Relaxed structures: V3Pd

In V3Pd, every Pd atom was replaced by Al, Cu or Au. Each began in the structure of V3Pd, and the atoms and the lattice relaxed within its symmetry.

V3Pd (Cmmm), relaxed in PBEsol:
{"group": "Cmmm", "cell": {"a": 3.058, "b": 4.234, "c": 8.242}, "sites": [["Pd", "2d", 0, 0, 0.5], ["V", "2a", 0, 0, 0], ["V", "4l", 0, 0.5, 0.2412]]}

V3Au (Cmmm), relaxed in r2SCAN:
{"group": "Cmmm", "cell": {"a": 3.177, "b": 4.239, "c": 8.497}, "sites": [["Au", "2d", 0, 0, 0.5], ["V", "2a", 0, 0, 0], ["V", "4l", 0, 0.5, 0.2342]]}

V3Au (Cmmm), relaxed in PBEsol:
{"group": "Cmmm", "cell": {"a": 3.165, "b": 4.184, "c": 8.462}, "sites": [["Au", "2d", 0, 0, 0.5], ["V", "2a", 0, 0, 0], ["V", "4l", 0, 0.5, 0.235]]}

V3Cu (Cmmm), held on the lattice of V3Pd, relaxed in r2SCAN:
{"group": "Cmmm", "cell": {"a": 3.077, "b": 4.28, "c": 8.274}, "sites": [["Cu", "2d", 0, 0, 0.5], ["V", "2a", 0, 0, 0], ["V", "4l", 0, 0.5, 0.2455]]}

V3Cu (Cmmm), held on the lattice of V3Pd, relaxed in PBEsol:
{"group": "Cmmm", "cell": {"a": 3.058, "b": 4.234, "c": 8.242}, "sites": [["Cu", "2d", 0, 0, 0.5], ["V", "2a", 0, 0, 0], ["V", "4l", 0, 0.5, 0.2459]]}
